Relaxed structures from a DFT study of In on Si's site next to interstitial C in Si (Fd-3m)

They can include metastable forms, forms that only their symmetry keeps from distorting, and reference structures, such as a clean host or a free molecule. Many lattices were held, and may come from another functional. Learned potentials proposed many of the starting structures, and made any amorphous part.

A supercell with the defect (1 C, 1 In and 215 Si atoms, net moment 1 μB), relaxed in HSE06:
217
Lattice="16.3327 0 0 0 0 16.3327 0 -16.3327 0" pbc="T T T"
Si 0.676 -15.659 0.691
Si 6.141 -15.655 0.694
Si 11.57 -15.653 0.682
Si 3.41 -12.925 0.691
Si 8.881 -12.92 0.696
Si 14.29 -12.93 0.68
Si 0.681 -10.206 0.679
Si 6.139 -10.175 0.701
Si 11.571 -10.205 0.672
Si 3.404 -7.488 0.68
Si 8.849 -7.481 0.682
Si 14.289 -7.488 0.672
Si 0.672 -4.798 0.694
Si 6.126 -4.766 0.678
Si 11.564 -4.766 0.682
Si 3.406 -2.057 0.694
Si 14.26 -2.057 0.698
Si 8.849 -2.043 0.679
Si 4.774 -14.289 2.041
Si 10.218 -14.29 2.044
Si 15.647 -14.291 2.04
Si 2.042 -11.563 2.04
Si 7.506 -11.556 2.036
Si 12.925 -11.567 2.034
Si 4.772 -8.821 2.045
Si 10.21 -8.846 2.039
Si 15.651 -8.842 2.034
Si 2.041 -6.135 2.041
Si 7.486 -6.122 2.043
Si 12.929 -6.127 2.039
Si 4.769 -3.413 2.049
Si 10.205 -3.403 2.044
Si 15.639 -3.423 2.034
Si 2.04 -0.69 2.041
Si 7.497 -0.685 2.05
Si 12.906 -0.689 2.042
Si 3.403 -15.652 3.389
Si 8.86 -15.65 3.401
Si 14.264 -15.653 3.377
Si 0.675 -12.923 3.394
Si 6.142 -12.919 3.383
Si 11.557 -12.922 3.393
Si 3.404 -10.181 3.378
Si 8.851 -10.198 3.41
Si 14.283 -10.2 3.387
Si 0.673 -7.473 3.392
Si 6.127 -7.474 3.412
Si 11.566 -7.483 3.401
Si 3.401 -4.777 3.399
Si 8.843 -4.761 3.405
Si 14.282 -4.768 3.409
Si 0.669 -2.059 3.381
Si 6.131 -2.048 3.403
Si 11.559 -2.043 3.411
Si 2.041 -14.29 4.742
Si 7.499 -14.279 4.747
Si 12.898 -14.295 4.734
Si 15.641 -11.558 4.741
Si 4.785 -11.53 4.709
Si 2.046 -8.815 4.734
Si 2.029 -3.418 4.745
Si 4.763 -0.68 4.747
Si 15.612 -0.703 4.707
Si 10.208 -11.564 4.767
Si 7.49 -8.836 4.769
Si 12.927 -8.844 4.76
Si 4.762 -6.126 4.77
Si 10.205 -6.122 4.764
Si 15.647 -6.125 4.767
Si 7.485 -3.402 4.773
Si 12.919 -3.406 4.769
Si 10.21 -0.679 4.769
Si 0.624 -15.668 6.04
Si 3.418 -12.875 6.043
Si 6.146 -15.656 6.089
Si 11.57 -15.651 6.131
Si 8.85 -12.928 6.127
Si 14.235 -12.913 6.063
Si 0.664 -10.152 6.063
Si 6.128 -10.203 6.122
Si 11.566 -10.2 6.127
Si 3.402 -7.487 6.131
Si 8.845 -7.475 6.131
Si 14.283 -7.483 6.127
Si 0.678 -4.767 6.127
Si 6.118 -4.766 6.125
Si 11.558 -4.762 6.13
Si 3.405 -2.064 6.087
Si 8.85 -2.035 6.124
Si 14.285 -2.045 6.122
Si 15.574 -14.302 7.37
Si 4.821 -14.206 7.377
Si 2.052 -11.492 7.372
Si 1.955 -0.738 7.373
Si 10.206 -14.292 7.492
Si 7.488 -11.565 7.486
Si 12.927 -11.566 7.479
Si 4.764 -8.854 7.492
Si 10.205 -8.838 7.486
Si 15.649 -8.844 7.479
Si 2.042 -6.124 7.492
Si 7.481 -6.116 7.492
Si 12.921 -6.123 7.485
Si 4.758 -3.403 7.474
Si 10.199 -3.398 7.492
Si 15.648 -3.405 7.486
Si 7.487 -0.677 7.474
Si 12.937 -0.681 7.492
Si 3.082 -15.334 8.438
Si 0.657 -12.907 8.596
Si 14.304 -15.64 8.842
Si 11.574 -12.928 8.847
Si 3.391 -10.221 8.842
Si 8.852 -10.203 8.848
Si 14.322 -10.239 8.842
Si 0.678 -7.491 8.847
Si 6.124 -7.486 8.849
Si 11.568 -7.485 8.85
Si 14.286 -4.768 8.847
Si 6.061 -1.978 8.792
Si 11.568 -2.041 8.849
Si 8.839 -15.648 8.855
Si 6.14 -12.931 8.858
Si 3.398 -4.757 8.854
Si 8.816 -4.733 8.859
Si 0.681 -2.056 8.857
C 1.88 -14.133 9.106
Si 7.525 -14.255 10.235
Si 12.936 -14.294 10.205
Si 4.762 -11.585 10.207
Si 15.717 -11.635 10.169
Si 10.231 -11.549 10.209
Si 2.044 -8.853 10.205
Si 12.946 -8.863 10.195
Si 7.487 -8.847 10.21
Si 4.763 -6.122 10.208
Si 10.196 -6.113 10.203
Si 15.632 -6.147 10.208
Si 2.006 -3.442 10.234
Si 12.93 -3.404 10.209
Si 7.424 -3.342 10.19
Si 10.205 -0.68 10.209
Si 15.667 -0.679 10.207
In 4.528 -0.442 10.271
Si 2.415 -14.665 10.736
Si 11.573 -15.654 11.567
Si 14.327 -12.953 11.553
Si 8.882 -12.899 11.572
Si 0.704 -10.245 11.552
Si 6.126 -10.214 11.568
Si 11.593 -10.205 11.566
Si 3.404 -7.489 11.567
Si 8.85 -7.484 11.567
Si 14.289 -7.51 11.566
Si 0.649 -4.798 11.571
Si 11.567 -4.767 11.567
Si 6.116 -4.748 11.565
Si 8.831 -2.033 11.565
Si 14.297 -2.043 11.569
Si 0.667 -15.815 11.749
Si 6.22 -15.525 11.688
Si 3.279 -2.137 11.686
Si 3.567 -12.918 11.75
Si 10.217 -14.29 12.931
Si 7.498 -11.564 12.94
Si 12.958 -11.582 12.914
Si 15.665 -8.876 12.913
Si 4.767 -8.849 12.928
Si 10.221 -8.845 12.923
Si 2.04 -6.133 12.931
Si 7.486 -6.116 12.919
Si 12.928 -6.138 12.923
Si 10.199 -3.402 12.919
Si 15.647 -3.415 12.94
Si 12.932 -0.684 12.929
Si 15.663 -14.299 12.962
Si 2.05 -11.581 12.961
Si 4.751 -3.427 12.957
Si 7.509 -0.667 12.957
Si 4.892 -14.257 13.11
Si 2.01 -0.807 13.106
Si 3.421 -15.67 14.328
Si 8.871 -15.653 14.311
Si 14.287 -15.665 14.306
Si 0.691 -12.941 14.317
Si 11.586 -12.931 14.281
Si 3.415 -10.205 14.305
Si 8.859 -10.199 14.286
Si 14.299 -10.216 14.285
Si 0.682 -7.503 14.28
Si 6.129 -7.482 14.285
Si 11.57 -7.486 14.29
Si 3.403 -4.788 14.31
Si 8.846 -4.762 14.288
Si 14.282 -4.777 14.286
Si 6.124 -2.04 14.289
Si 11.565 -2.046 14.284
Si 6.197 -12.874 14.413
Si 0.627 -2.112 14.409
Si 10.222 -11.567 15.64
Si 12.934 -8.851 15.643
Si 7.495 -8.838 15.646
Si 10.207 -6.124 15.65
Si 15.651 -6.139 15.639
Si 7.484 -3.401 15.649
Si 12.921 -3.413 15.645
Si 2.053 -14.303 15.671
Si 7.534 -14.293 15.699
Si 12.93 -14.293 15.655
Si 15.653 -11.57 15.657
Si 4.776 -11.534 15.7
Si 2.043 -8.848 15.654
Si 4.766 -6.138 15.659
Si 2.044 -3.45 15.698
Si 4.779 -0.695 15.68
Si 10.221 -0.684 15.659
Si 15.619 -0.693 15.698
